Relaxed structures from a DFT study of an O vacancy holding one H in amorphous In-Ga-Zn oxide (In:Ga:Zn = 1:4:1)

They can include metastable forms and reference structures, such as a clean host or a free molecule. Learned potentials proposed many of the starting structures, and made any amorphous part.

A periodic cell (Ga48HIn12O101Zn12, charge +1), relaxed in r2SCAN:
174
Lattice="12.9088 0 0 0 12.9088 0 0 0 12.9088" pbc="T T T"
In 2.715 10.049 0.01
H 4.511 10.657 0.043
O 7.821 1.4 0.14
O 10.807 9.339 0.324
Ga 7.007 4.279 0.407
O 6.754 6.154 0.385
In 1.343 0.247 0.607
O 12.276 1.167 0.73
O 12.864 3.607 0.945
Ga 0.811 5.248 1.009
Zn 10.457 0.273 1.081
Ga 9.002 6.573 1.102
Ga 6.826 9.173 1.16
O 7.91 10.636 1.21
O 9.815 2.155 1.335
In 12.05 7.842 1.298
O 0.04 11.493 1.273
Ga 4.566 0.9 1.436
O 4.215 6.362 1.431
O 3.665 2.566 1.472
O 8.667 4.833 1.567
O 6.45 3.235 1.808
O 3.104 12.705 1.755
Ga 7.711 1.782 2.008
Ga 11.587 2.615 1.964
O 0.894 6.831 2.011
Ga 5.964 6.773 2.043
O 7.777 7.773 1.98
O 2.442 9.719 2.031
O 6.158 0.613 2.329
O 10.351 7.084 2.278
O 5.411 8.661 2.283
Ga 0.771 10.436 2.599
O 9.334 12.743 2.732
O 1.595 4.513 2.799
Ga 2.641 3.011 2.917
Zn 3.219 5.66 2.916
O 12.704 8.981 3.041
Ga 8.388 11.155 2.994
Ga 3.732 8.944 3.059
O 11.16 3.981 3.18
Ga 9.346 4.29 3.184
O 11.808 1.335 3.513
O 1.804 1.551 3.59
O 6.007 5.8 3.595
O 8.251 2.747 3.668
Ga 0.902 7.604 3.737
Zn 2.753 12.74 3.657
O 3.007 7.367 3.784
In 6.101 3.64 3.854
In 9.113 7.844 3.853
O 9.384 9.947 3.898
O 3.932 3.939 3.989
O 6.873 11.252 4.028
O 1.302 11.511 3.952
Ga 10.559 0.112 4.119
Zn 12.788 4.591 4.097
Zn 5.79 12.809 4.131
O 8.828 5.655 4.363
O 4.247 9.942 4.491
O 11.466 11.534 4.64
Ga 0.316 1.586 4.673
O 12.777 6.386 4.703
Zn 6.196 9.571 4.658
O 7.266 8.032 4.937
O 6.065 1.701 4.995
O 4.031 12.683 5.145
O 1.477 8.467 5.327
O 0.347 3.228 5.436
Ga 6.239 6.541 5.356
O 10.466 8.239 5.463
Ga 10.535 10.106 5.516
Ga 0.295 11.448 5.497
O 9.69 0.566 5.673
In 8.002 1.746 5.797
Ga 3.03 7.5 5.776
Ga 3.824 4.385 5.852
Ga 3.552 10.985 5.871
O 5.669 4.723 5.967
Ga 11.678 7.024 6.004
O 4.848 7.576 6.007
O 0.412 0.343 6.059
Ga 8.929 5.299 6.15
O 2.648 5.732 6.255
Zn 4.515 1.337 6.441
O 8.225 3.643 6.469
O 12.321 10.153 6.543
O 3.094 2.883 6.593
O 10.64 5.611 6.589
O 1.869 10.917 6.595
O 9.524 10.85 6.932
Ga 1.336 3.317 7.013
Ga 0.951 9.235 6.962
O 4.73 10.385 7.139
O 7.558 6.074 7.19
Ga 9.944 12.593 7.403
O 5.856 2.382 7.603
Ga 6.707 4.067 7.608
O 12.504 7.549 7.632
Zn 5.38 8.587 7.574
O 2.349 8.22 7.695
Ga 0.349 0.328 7.917
O 8.604 1.054 7.945
O 0.394 4.638 7.854
Zn 11.378 4.704 8.051
O 4.389 0.253 8.206
In 1.516 6.322 8.168
O 0.87 2.073 8.346
O 11.514 12.901 8.333
O 7.016 8.705 8.508
O 10.947 2.916 8.572
Ga 5.039 11.484 8.578
Ga 7.895 7.124 8.719
O 9.511 8.081 8.687
O 6.872 11.552 8.662
In 8.551 10.062 8.75
O 4.586 7.486 8.987
Ga 11.204 7.49 9.008
Ga 5.046 1.753 9.134
Ga 9.262 2.465 9.078
O 8.053 3.79 9.091
O 5.693 4.582 9.129
O 1.473 12.588 9.231
O 2.8 5.052 9.294
Ga 7.761 0.053 9.389
O 9.325 11.915 9.44
Ga 12.489 2.728 9.537
Ga 4.421 5.776 9.581
O 10.959 5.778 9.602
In 3.188 8.739 9.765
O 1.321 9.624 9.989
O 4.401 10.481 10.017
O 6.539 1.214 10.18
O 3.675 2.291 10.2
O 1.188 6.942 10.205
Zn 2.102 1.212 10.264
O 7.391 6.328 10.348
Ga 7.006 4.357 10.524
Ga 1.051 11.353 10.483
In 10.889 12.817 10.532
O 11.578 8.388 10.584
O 9.307 1.442 10.652
O 12.43 1.326 10.751
O 0.138 3.913 10.833
Zn 1.594 5.122 10.828
Ga 0.468 8.317 11.125
O 8.826 9.702 11.13
O 12.228 11.31 11.096
O 4.747 6.263 11.374
In 11.085 5.292 11.597
Zn 5.524 10.505 11.567
Ga 6.388 7.082 11.688
Ga 10.091 8.538 11.704
O 6.999 11.843 11.68
O 5.748 3.76 11.926
O 8.265 4.027 11.927
O 3.023 8.242 11.946
Ga 6.508 0.721 11.976
O 10.894 3.297 12.017
O 1.999 11.782 12.013
O 1.769 1.881 12.176
In 3.811 2.902 12.228
Ga 9.267 2.491 12.317
Ga 12.732 2.553 12.254
O 9.646 6.838 12.293
O 6.338 8.806 12.324
Ga 8.558 11.077 12.349
O 4.812 0.943 12.539
O 10.124 12.035 12.519
O 2.325 5.114 12.677
Ga 3.483 6.593 12.677
O 0.517 9.207 12.741
O 12.499 6.273 12.757
Ga 12.061 10.622 12.791

A periodic cell (Ga48HIn12O101Zn12, charge +1), relaxed in HSE06:
174
Lattice="12.9088 0 0 0 12.9088 0 0 0 12.9088" pbc="T T T"
In 2.717 10.038 0.002
O 7.804 1.431 0.141
H 4.496 10.642 0.054
O 10.838 9.337 0.326
Ga 6.995 4.287 0.394
O 6.743 6.153 0.389
In 1.343 0.237 0.585
O 12.292 1.162 0.735
O 12.861 3.599 0.946
Ga 0.798 5.245 1.006
Zn 10.466 0.263 1.08
Ga 9.003 6.577 1.113
Ga 6.834 9.165 1.163
O 7.928 10.615 1.218
O 9.825 2.147 1.318
In 12.042 7.83 1.313
O 0.063 11.481 1.263
Ga 4.552 0.898 1.43
O 4.206 6.389 1.423
O 3.66 2.565 1.458
O 8.672 4.837 1.561
O 6.437 3.272 1.813
O 3.085 12.726 1.753
Ga 7.67 1.816 1.993
Ga 11.585 2.607 1.959
O 0.868 6.813 2.029
Ga 5.958 6.773 2.042
O 7.773 7.763 1.981
O 2.459 9.723 2.021
O 6.139 0.644 2.333
O 10.341 7.099 2.29
O 5.418 8.66 2.284
Ga 0.791 10.432 2.592
O 9.385 12.704 2.735
O 1.598 4.504 2.792
Ga 2.649 3.013 2.912
Zn 3.197 5.672 2.893
O 12.723 8.98 3.027
Ga 8.416 11.141 2.994
Ga 3.737 8.94 3.055
O 11.154 3.966 3.178
Ga 9.348 4.295 3.174
O 11.822 1.331 3.519
O 1.826 1.569 3.626
O 8.245 2.753 3.644
O 6.01 5.797 3.59
Ga 0.888 7.597 3.745
Zn 2.74 12.747 3.66
O 3.001 7.372 3.778
In 6.091 3.648 3.858
In 9.113 7.838 3.868
O 9.385 9.931 3.917
O 1.298 11.507 3.949
O 3.937 3.938 3.984
O 6.896 11.26 4.014
Ga 10.584 0.101 4.121
Zn 12.776 4.588 4.106
Zn 5.81 12.816 4.131
O 8.841 5.646 4.369
O 4.256 9.937 4.482
Zn 6.211 9.58 4.637
Ga 0.324 1.587 4.681
O 12.762 6.385 4.71
O 11.472 11.525 4.662
O 7.262 8.022 4.928
O 6.095 1.71 5
O 4.046 12.678 5.132
Ga 6.227 6.541 5.343
O 1.48 8.446 5.332
O 0.334 3.223 5.447
O 10.472 8.234 5.468
Ga 10.542 10.097 5.527
Ga 0.305 11.442 5.5
O 9.694 0.567 5.664
In 8.037 1.766 5.752
Ga 3.821 4.381 5.847
Ga 3.03 7.485 5.768
Ga 3.57 10.983 5.859
O 5.666 4.726 5.958
Ga 11.671 7.014 6.019
O 4.843 7.569 6.005
O 0.41 0.336 6.064
Ga 8.926 5.292 6.155
O 2.657 5.729 6.259
Zn 4.513 1.338 6.442
O 8.212 3.64 6.465
O 12.339 10.148 6.548
O 3.076 2.889 6.585
O 10.63 5.606 6.605
O 1.887 10.904 6.572
O 9.537 10.853 6.941
Ga 1.325 3.322 7.018
Ga 0.966 9.233 6.953
O 4.735 10.383 7.134
O 7.569 6.067 7.196
Ga 9.943 12.599 7.396
O 5.817 2.403 7.616
Ga 6.696 4.065 7.607
O 12.492 7.542 7.639
Zn 5.382 8.581 7.573
O 2.34 8.216 7.703
O 0.405 4.658 7.844
Ga 0.329 0.34 7.918
O 8.609 1.05 7.939
Zn 11.393 4.718 8.072
O 4.404 0.242 8.201
In 1.519 6.329 8.177
O 11.498 0.004 8.336
O 0.842 2.081 8.35
O 7.035 8.704 8.48
O 10.933 2.935 8.59
Ga 5.049 11.475 8.569
Ga 7.902 7.125 8.717
O 9.514 8.084 8.699
In 8.558 10.059 8.742
O 6.878 11.54 8.658
O 4.576 7.509 8.997
Ga 11.206 7.495 9.02
Ga 5.048 1.732 9.137
Ga 9.253 2.459 9.082
O 8.03 3.766 9.09
O 5.704 4.626 9.121
O 1.45 12.597 9.229
O 2.803 5.084 9.311
Ga 7.763 0.046 9.364
O 9.316 11.909 9.447
Ga 12.46 2.708 9.556
Ga 4.425 5.799 9.586
O 10.963 5.79 9.625
In 3.192 8.765 9.759
O 1.327 9.634 9.98
O 4.408 10.486 10.011
O 6.539 1.181 10.176
O 3.684 2.276 10.203
O 1.14 6.936 10.199
Zn 2.092 1.223 10.256
O 7.397 6.34 10.352
Ga 7.003 4.37 10.516
Ga 1.043 11.358 10.477
In 10.871 12.804 10.544
O 11.576 8.402 10.588
O 9.31 1.449 10.656
O 12.402 1.315 10.766
O 0.147 3.885 10.832
Zn 1.575 5.128 10.831
Ga 0.468 8.332 11.103
O 8.833 9.698 11.147
O 12.228 11.312 11.105
O 4.753 6.279 11.376
In 11.072 5.302 11.609
Zn 5.527 10.496 11.566
Ga 6.393 7.083 11.695
Ga 10.1 8.543 11.716
O 6.992 11.832 11.715
O 5.736 3.77 11.916
O 8.251 4.027 11.924
O 3.023 8.249 11.922
Ga 6.521 0.708 11.974
O 10.892 3.315 12.015
O 1.991 11.762 12.01
O 1.772 1.868 12.17
In 3.831 2.867 12.218
Ga 9.27 2.502 12.316
Ga 12.729 2.551 12.258
O 9.648 6.848 12.309
O 6.343 8.804 12.333
Ga 8.558 11.071 12.355
O 4.828 0.937 12.542
O 10.1 12.054 12.506
O 2.301 5.153 12.678
Ga 3.479 6.603 12.666
O 0.538 9.191 12.729
O 12.464 6.26 12.788
Ga 12.104 10.597 12.788

A periodic cell (Ga48In12O102Zn12), relaxed in r2SCAN:
174
Lattice="12.9088 0 0 0 12.9088 0 0 0 12.9088" pbc="T T T"
In 3.032 10.199 0.11
O 7.84 1.398 0.22
O 10.741 9.325 0.316
O 5.014 10.803 0.297
Ga 7.043 4.269 0.418
O 6.812 6.134 0.362
In 1.342 0.204 0.567
O 12.351 1.146 0.721
O 0.014 3.586 0.938
Ga 0.859 5.238 1.018
Ga 6.284 9.649 0.998
Zn 10.502 0.23 1.13
Ga 8.986 6.575 1.111
O 7.886 10.603 1.167
O 9.947 2.126 1.298
In 12.059 7.824 1.272
O 0.041 11.459 1.26
Ga 4.515 0.735 1.381
O 3.63 2.424 1.436
O 4.3 6.489 1.44
O 8.71 4.784 1.521
O 3.048 12.576 1.736
O 6.354 3.266 1.798
Ga 7.542 1.777 2.033
Ga 11.659 2.583 1.964
O 0.874 6.799 2.025
Ga 6.106 6.873 2.034
O 7.815 7.712 2.048
O 2.464 9.655 2.024
O 6.082 0.571 2.33
O 10.397 7.025 2.259
O 5.45 8.714 2.386
Ga 0.791 10.382 2.554
O 9.366 12.673 2.737
O 1.684 4.501 2.785
Ga 2.676 2.963 2.894
Zn 3.386 5.611 2.896
Ga 8.408 11.079 2.939
O 12.71 8.952 3.043
Ga 9.37 4.218 3.135
Ga 3.711 8.859 3.088
O 11.199 3.943 3.177
O 11.79 1.295 3.548
O 1.81 1.515 3.58
O 8.217 2.718 3.574
O 5.942 5.806 3.561
Ga 0.899 7.56 3.735
Zn 2.719 12.685 3.654
O 3.006 7.28 3.802
In 9.103 7.795 3.812
In 6.174 3.64 3.888
O 9.395 9.9 3.894
O 6.867 11.191 3.947
O 1.272 11.454 3.94
O 3.982 3.864 3.98
Zn 12.836 4.56 4.08
Zn 5.793 12.742 4.131
Ga 10.481 0.124 4.188
O 8.82 5.576 4.327
Zn 6.202 9.499 4.544
O 4.229 9.866 4.516
Ga 0.325 1.543 4.673
O 12.801 6.34 4.724
O 11.419 11.557 4.723
O 6.054 1.62 5.003
O 7.274 7.987 4.98
O 4.015 12.62 5.125
Ga 6.207 6.52 5.303
O 1.492 8.432 5.315
O 0.399 3.195 5.428
O 10.456 8.181 5.452
Ga 10.521 10.056 5.506
Ga 0.274 11.405 5.489
O 9.574 0.526 5.742
Ga 3.849 4.343 5.83
Ga 3.014 7.433 5.793
O 5.694 4.697 5.947
Ga 3.551 10.926 5.872
Ga 11.678 6.98 6
O 4.831 7.508 6.03
O 0.465 0.301 6.057
In 7.818 1.61 6.134
Ga 8.95 5.227 6.108
O 2.647 5.654 6.269
Zn 4.499 1.295 6.404
O 8.229 3.581 6.417
O 12.328 10.079 6.518
O 3.144 2.842 6.604
O 10.656 5.546 6.571
O 1.869 10.876 6.601
O 9.531 10.785 6.945
Ga 1.376 3.289 7.01
Ga 0.969 9.188 6.953
O 4.759 10.36 7.135
O 7.608 5.979 7.224
Ga 9.954 12.526 7.453
O 6.01 2.336 7.569
Ga 6.779 4.094 7.611
O 12.519 7.485 7.633
Zn 5.395 8.549 7.565
O 2.354 8.16 7.686
Ga 0.401 0.28 7.916
O 0.409 4.579 7.885
Zn 11.372 4.642 8.044
O 8.625 0.968 8.086
O 4.476 0.247 8.162
In 1.529 6.275 8.207
O 0.921 2.03 8.338
O 11.565 12.856 8.32
O 7.039 8.647 8.499
O 10.97 2.862 8.617
Ga 5.081 11.463 8.554
Ga 7.919 7.065 8.72
O 9.534 8.013 8.682
O 6.912 11.498 8.743
In 8.59 9.994 8.751
Ga 11.228 7.437 9.008
O 4.589 7.455 8.982
Ga 5.155 1.728 9.11
O 8.108 3.746 9.104
O 5.712 4.52 9.123
Ga 9.294 2.398 9.17
O 1.533 12.552 9.234
O 2.832 5.012 9.313
O 9.435 11.833 9.434
Ga 12.551 2.72 9.532
Ga 4.457 5.743 9.593
O 11.018 5.726 9.606
Ga 7.838 12.824 9.624
In 3.219 8.697 9.829
O 1.348 9.59 9.979
O 4.419 10.486 10.006
Zn 2.167 1.206 10.217
O 6.598 1.218 10.208
O 3.76 2.254 10.159
O 7.405 6.268 10.34
O 1.326 6.966 10.26
Ga 7.041 4.307 10.529
Ga 1.142 11.312 10.502
In 10.974 12.775 10.535
O 11.606 8.339 10.574
O 12.486 1.305 10.739
O 9.344 1.353 10.734
O 0.228 3.883 10.832
Zn 1.657 5.12 10.88
O 8.88 9.67 11.086
O 12.319 11.294 11.109
Ga 0.49 8.31 11.152
Zn 5.768 10.512 11.349
O 4.762 6.276 11.376
O 7.268 11.926 11.527
In 11.101 5.271 11.615
Ga 6.434 7.062 11.69
Ga 10.106 8.477 11.692
O 5.776 3.742 11.923
O 8.292 3.954 11.929
Ga 6.568 0.722 12.006
O 10.947 3.267 11.951
O 3.125 8.361 12.022
O 2.105 11.743 12.017
O 1.831 1.845 12.131
Ga 12.788 2.539 12.241
In 3.871 2.836 12.21
O 6.417 8.792 12.228
O 9.661 6.788 12.286
Ga 9.339 2.465 12.382
Ga 8.678 10.982 12.39
O 4.851 0.884 12.508
O 10.239 11.967 12.558
O 2.382 5.175 12.716
O 12.54 6.234 12.739
Ga 3.531 6.665 12.701
O 0.435 9.136 12.778
Ga 12.035 10.588 12.791

A periodic cell (Ga48HIn12O101Zn12, net moment 1 μB), relaxed in r2SCAN:
174
Lattice="12.9088 0 0 0 12.9088 0 0 0 12.9088" pbc="T T T"
In 2.601 10.039 0.009
O 8.154 1.406 0.212
H 4.752 10.479 0.181
In 1.392 0.118 0.351
O 10.785 9.329 0.355
Ga 7.337 4.076 0.578
O 6.823 5.913 0.629
O 12.568 1.238 0.711
Ga 6.098 9.78 0.816
O 0.178 3.68 0.944
Zn 10.965 0.16 1.036
Ga 0.849 5.392 1.119
O 7.756 10.675 1.082
O 12.867 11.471 1.15
Ga 4.752 12.603 1.246
O 10.224 2.084 1.252
Ga 8.869 6.566 1.304
O 2.938 12.169 1.413
O 3.921 3.077 1.537
O 4.224 6.726 1.456
In 11.86 7.949 1.535
O 8.913 4.733 1.639
Ga 11.851 2.686 1.996
O 7.004 2.861 1.964
O 2.315 9.574 1.996
Ga 8.574 1.753 2.123
O 0.642 6.923 2.106
Ga 5.995 6.999 2.134
O 7.715 7.721 2.178
O 5.403 8.918 2.344
O 10.268 7.067 2.438
Ga 0.766 10.537 2.559
O 9.287 12.829 2.693
Ga 2.587 3.143 2.797
O 1.737 4.753 2.83
O 4.728 0.612 2.862
Ga 8.345 11.132 2.87
O 11.421 4.113 3.131
Zn 3.559 5.736 3.062
Ga 3.654 8.974 3.077
In 5.422 2.599 3.196
O 12.671 9.137 3.151
O 1.818 1.576 3.312
Ga 9.591 4.356 3.334
O 11.889 1.322 3.445
Zn 2.912 12.822 3.502
O 5.528 6.038 3.627
O 9.024 2.594 3.767
O 2.874 7.44 3.829
Ga 0.864 7.733 3.846
O 9.375 9.994 3.829
O 6.83 11.24 3.893
O 1.378 11.624 3.877
In 8.989 7.892 3.961
Ga 10.582 0.178 4.121
O 3.911 3.765 4.093
Zn 0.071 4.725 4.146
O 8.86 5.667 4.444
Zn 5.714 12.659 4.38
Zn 6.128 9.543 4.5
O 4.186 10.064 4.456
O 11.502 11.563 4.533
Ga 0.444 1.559 4.561
O 6.325 1.551 4.844
O 12.742 6.481 4.791
O 7.155 8.022 5.065
O 0.491 3.216 5.316
Ga 6.01 6.565 5.34
Ga 0.357 11.429 5.432
O 3.966 12.738 5.373
O 10.418 8.307 5.501
O 1.394 8.543 5.49
Ga 10.583 10.168 5.48
O 9.778 0.565 5.711
In 8.173 1.873 5.661
Ga 2.912 7.495 5.839
Ga 3.878 4.345 5.907
Ga 3.546 10.998 5.938
O 0.461 0.354 5.964
Ga 11.639 7.11 6.089
O 4.724 7.681 6.078
O 5.589 4.936 6.236
Ga 8.882 5.366 6.248
O 2.596 5.665 6.194
O 8.227 3.684 6.55
O 12.322 10.216 6.51
Zn 4.373 1.296 6.638
O 1.862 10.97 6.617
O 3.093 2.889 6.7
O 10.594 5.711 6.716
O 9.501 10.854 6.887
Ga 1.324 3.358 6.964
O 4.781 10.416 7.171
Ga 0.955 9.368 7.252
O 7.604 6.067 7.417
Ga 9.929 12.589 7.437
O 5.777 2.432 7.57
Ga 6.688 4.106 7.655
O 12.46 7.596 7.736
O 2.41 8.084 7.705
Zn 5.281 8.58 7.667
Ga 0.393 0.367 7.817
O 0.331 4.659 7.797
O 8.598 0.989 7.993
Zn 11.319 4.725 8.142
In 1.459 6.292 8.154
O 11.569 0.008 8.279
O 0.855 2.109 8.267
O 4.424 0.276 8.431
O 10.977 2.921 8.619
O 9.47 8.095 8.746
In 8.582 10.069 8.705
Ga 5.028 11.473 8.673
O 6.941 8.701 8.82
O 6.88 11.498 8.774
Ga 7.904 7.087 8.903
Ga 9.276 2.386 9.03
O 8.119 3.753 9.138
Ga 11.17 7.503 9.091
Ga 5.181 1.826 9.204
O 1.191 9.77 9.204
O 1.516 12.698 9.162
O 5.747 4.518 9.291
O 2.869 5.183 9.281
O 4.668 7.595 9.319
O 9.431 11.868 9.391
Ga 12.535 2.69 9.551
Ga 7.803 12.846 9.631
Ga 4.517 5.788 9.688
O 10.953 5.789 9.73
In 2.885 8.669 9.776
O 4.36 10.309 9.972
Zn 2.25 1.258 10.193
O 6.691 1.388 10.21
Ga 1.043 11.277 10.192
O 3.829 2.343 10.326
O 1.232 7.067 10.262
Zn 5.81 9.15 10.447
In 11.01 12.793 10.448
O 7.448 6.226 10.506
O 9.477 1.413 10.64
Ga 7.142 4.224 10.615
O 11.462 8.333 10.716
O 12.537 1.3 10.787
O 0.452 3.789 10.759
Zn 1.729 5.144 10.841
O 12.272 11.228 10.942
O 8.775 9.736 11.157
O 4.791 6.016 11.549
Ga 0.127 7.721 11.549
O 7.42 12.198 11.475
In 10.681 5.297 11.73
O 2.016 11.621 11.738
Ga 9.944 8.529 11.8
O 3.193 8.356 11.901
Ga 6.744 0.946 12.041
O 11.131 3.326 11.978
O 8.583 4.051 11.969
Ga 6.459 6.779 11.956
O 6.114 3.467 12.091
O 1.976 1.835 12.185
Ga 0.064 2.623 12.234
Ga 9.549 2.414 12.259
O 6.312 8.586 12.251
Ga 8.636 11.161 12.349
In 4.05 2.682 12.401
O 9.44 6.88 12.456
O 10.325 11.947 12.55
O 0.526 9.167 12.627
Ga 12.047 10.542 12.63
O 5.056 0.813 12.721
O 2.185 5.464 12.711
O 12.325 6.393 12.706
Ga 3.522 6.722 12.708

A periodic cell (Ga48HIn12O101Zn12, net moment 1 μB), relaxed in HSE06:
174
Lattice="12.9088 0 0 0 12.9088 0 0 0 12.9088" pbc="T T T"
O 8.159 1.424 0.211
H 4.707 10.459 0.164
In 1.402 0.11 0.333
O 10.825 9.312 0.355
Ga 7.338 4.077 0.571
O 6.83 5.919 0.628
O 12.598 1.24 0.72
Ga 6.088 9.795 0.817
O 0.182 3.681 0.944
Zn 10.996 0.16 1.01
Ga 0.854 5.388 1.114
O 7.753 10.674 1.095
O 12.886 11.468 1.131
O 10.24 2.063 1.241
Ga 8.859 6.566 1.308
Ga 4.753 12.587 1.261
O 4.229 6.735 1.433
O 2.932 12.208 1.424
O 3.923 3.055 1.532
O 8.916 4.738 1.636
In 11.85 7.931 1.552
Ga 11.855 2.684 1.993
O 7.017 2.87 1.964
O 2.336 9.6 1.968
Ga 8.587 1.758 2.114
O 0.612 6.895 2.122
Ga 5.988 7.004 2.129
O 7.708 7.708 2.192
O 5.395 8.922 2.335
O 10.25 7.077 2.445
Ga 0.785 10.541 2.538
O 9.264 12.84 2.719
Ga 2.607 3.141 2.808
O 1.76 4.748 2.821
O 4.739 0.607 2.869
Ga 8.335 11.137 2.885
Zn 3.544 5.762 3.039
O 11.43 4.114 3.117
Ga 3.651 8.989 3.068
O 12.696 9.137 3.124
In 5.432 2.583 3.176
O 1.82 1.595 3.344
Ga 9.606 4.377 3.322
O 11.885 1.325 3.451
Zn 2.904 12.837 3.498
O 5.5 6.053 3.618
O 9.052 2.614 3.743
O 2.857 7.463 3.813
O 9.36 9.992 3.837
Ga 0.854 7.735 3.851
O 6.83 11.242 3.914
O 1.368 11.622 3.869
In 8.979 7.893 3.968
Ga 10.574 0.184 4.125
O 3.937 3.736 4.092
Zn 0.071 4.735 4.142
Zn 5.721 12.675 4.397
O 8.874 5.662 4.454
Zn 6.124 9.546 4.502
O 4.18 10.063 4.453
O 11.484 11.57 4.544
Ga 0.433 1.567 4.57
O 6.374 1.561 4.799
O 12.73 6.489 4.796
O 7.144 8.008 5.059
O 0.468 3.221 5.321
Ga 5.987 6.565 5.328
Ga 0.352 11.431 5.423
O 3.969 12.743 5.385
O 10.415 8.308 5.494
O 1.392 8.533 5.493
Ga 10.576 10.167 5.481
In 8.2 1.912 5.6
O 9.769 0.584 5.715
Ga 2.907 7.492 5.831
Ga 3.879 4.338 5.896
Ga 3.548 11.002 5.931
O 0.45 0.352 5.966
Ga 11.626 7.107 6.096
O 4.714 7.684 6.072
O 5.586 4.942 6.234
O 2.607 5.666 6.179
Ga 8.879 5.358 6.256
O 12.326 10.215 6.497
O 8.216 3.676 6.554
O 1.863 10.965 6.596
Zn 4.308 1.292 6.682
O 3.065 2.901 6.692
O 10.586 5.709 6.725
O 9.501 10.86 6.89
Ga 1.301 3.367 6.963
Ga 0.958 9.373 7.24
O 4.784 10.422 7.161
O 7.617 6.054 7.434
Ga 9.918 12.595 7.435
O 5.74 2.439 7.585
Ga 6.676 4.098 7.66
O 12.444 7.597 7.737
O 2.399 8.08 7.701
Zn 5.277 8.583 7.662
Ga 0.37 0.378 7.816
O 0.336 4.684 7.789
O 8.605 0.962 8.033
Zn 11.328 4.737 8.157
In 1.464 6.298 8.155
O 11.551 0.013 8.282
O 0.812 2.12 8.254
O 4.425 0.264 8.45
O 10.959 2.941 8.651
In 8.581 10.061 8.691
Ga 5.034 11.463 8.668
O 9.468 8.101 8.751
O 6.945 8.697 8.817
O 6.883 11.482 8.783
Ga 7.906 7.087 8.906
Ga 9.268 2.372 9.049
O 8.091 3.717 9.147
Ga 11.168 7.511 9.095
Ga 5.199 1.803 9.219
O 1.211 9.787 9.188
O 1.495 12.719 9.163
O 5.755 4.551 9.287
O 2.867 5.203 9.288
O 4.658 7.602 9.308
O 9.435 11.832 9.41
Ga 12.512 2.666 9.568
Ga 7.815 12.821 9.637
Ga 4.515 5.8 9.686
O 10.953 5.803 9.744
In 2.881 8.67 9.761
O 4.356 10.302 9.955
Zn 2.263 1.256 10.207
O 6.695 1.35 10.225
O 1.214 7.069 10.248
Ga 1.049 11.284 10.184
O 3.856 2.324 10.345
Zn 5.804 9.147 10.441
In 11.003 12.772 10.449
O 7.455 6.237 10.516
Ga 7.136 4.24 10.617
O 9.494 1.405 10.655
O 11.465 8.337 10.717
O 12.509 1.29 10.806
O 0.463 3.759 10.755
Zn 1.707 5.148 10.834
O 12.285 11.232 10.942
O 8.778 9.712 11.193
O 4.799 6.036 11.54
Ga 0.127 7.721 11.547
O 7.447 12.178 11.487
In 10.691 5.305 11.734
O 2.024 11.614 11.733
Ga 9.961 8.519 11.815
O 3.182 8.347 11.872
Ga 6.768 0.909 12.05
O 11.134 3.344 11.993
O 8.581 4.05 11.968
Ga 6.462 6.787 11.962
O 6.106 3.496 12.09
O 1.987 1.822 12.181
Ga 0.07 2.619 12.24
Ga 9.555 2.424 12.254
O 6.295 8.593 12.256
In 4.079 2.648 12.409
Ga 8.651 11.138 12.365
O 9.459 6.874 12.472
O 0.553 9.169 12.599
Ga 12.075 10.526 12.622
O 10.336 11.928 12.557
O 5.09 0.802 12.746
O 2.173 5.489 12.702
O 12.325 6.401 12.702
Ga 3.523 6.726 12.69
In 2.612 10.023 12.888
